Relaxed point defects in Ti2VHfO6 (R3)

Each is one defect in a periodic cell, named by the atoms that it adds and removes. Nearby atoms may have rearranged, and its site needn't be the most stable one. Unless it was free, the lattice is the bulk crystal's, which may come from another functional.

One O vacancy (Hf8O47Ti16V8, net moment 8 μB), relaxed in r2SCAN:
79
Lattice="5.2144 9.0317 0 0 -18.0634 0 0 -30.1056 -9.3556" pbc="T T T"
V 5.207 -36.118 -9.174
V 2.597 -31.61 -9.179
V 5.21 -27.086 -9.183
V 2.627 -40.707 -9.138
O 0.718 -40.726 -8.176
O 1.001 -37.707 -8.182
O 3.319 -36.205 -8.18
O 0.859 -34.438 -8.202
O 3.607 -33.193 -8.174
O 0.732 -31.704 -8.174
O 3.461 -29.932 -8.176
O 1.011 -28.669 -8.178
O 3.347 -27.178 -8.179
O 0.862 -25.397 -8.201
O 3.459 -20.905 -8.184
Ti 2.586 -34.609 -7.259
Ti 5.201 -30.107 -7.26
Ti 2.653 -25.563 -7.336
Ti 5.205 -21.078 -7.27
Hf 2.588 -28.59 -6.717
Hf 5.194 -24.068 -6.73
Hf 2.594 -19.567 -6.735
Hf 5.213 -15.063 -6.73
O 1.836 -33.223 -5.866
O 1.599 -30.153 -5.864
O 4.441 -28.693 -5.863
O 1.755 -26.959 -5.851
O 4.21 -25.638 -5.867
O 1.861 -24.192 -5.899
O 4.36 -22.432 -5.873
O 1.591 -21.119 -5.865
O 4.442 -19.658 -5.866
O 1.756 -17.92 -5.864
O 4.201 -16.608 -5.864
O 4.367 -13.419 -5.86
Ti 2.603 -22.578 -4.867
Ti 5.209 -18.066 -4.863
Ti 5.208 -9.024 -4.86
Ti 2.603 -13.557 -4.846
V 2.607 -25.592 -4.507
V 5.209 -21.07 -4.502
V 2.599 -16.556 -4.497
V 5.204 -12.044 -4.501
O 0.729 -25.685 -3.516
O 1.016 -22.671 -3.521
O 3.322 -21.153 -3.514
O 0.847 -19.398 -3.506
O 3.619 -18.138 -3.494
O 0.724 -16.643 -3.494
O 3.456 -14.888 -3.478
O 1.019 -13.621 -3.489
O 3.33 -12.13 -3.49
O 0.859 -10.368 -3.509
O 3.617 -9.109 -3.5
O 3.473 -5.849 -3.516
Ti 2.601 -19.556 -2.583
Ti 5.202 -15.06 -2.595
Ti 2.601 -10.532 -2.584
Ti 5.214 -6.012 -2.582
Hf 2.598 -4.506 -2.06
Hf 2.61 -13.523 -2.01
Hf 0.016 -9.03 -2.048
Hf 5.21 -9.034 -2.046
O 1.839 -18.152 -1.181
O 1.607 -15.09 -1.172
O 4.488 -13.645 -1.22
O 1.718 -11.867 -1.222
O 4.204 -10.586 -1.165
O 1.857 -9.145 -1.168
O 4.37 -7.381 -1.188
O 1.6 -6.067 -1.194
O 4.445 -4.604 -1.186
O 1.777 -2.857 -1.202
O 4.206 -1.531 -1.184
O 4.377 1.643 -1.185
Ti 2.601 -7.526 -0.187
Ti 5.186 -2.996 -0.185
Ti 2.607 1.508 -0.179
Ti 5.165 6.006 -0.168
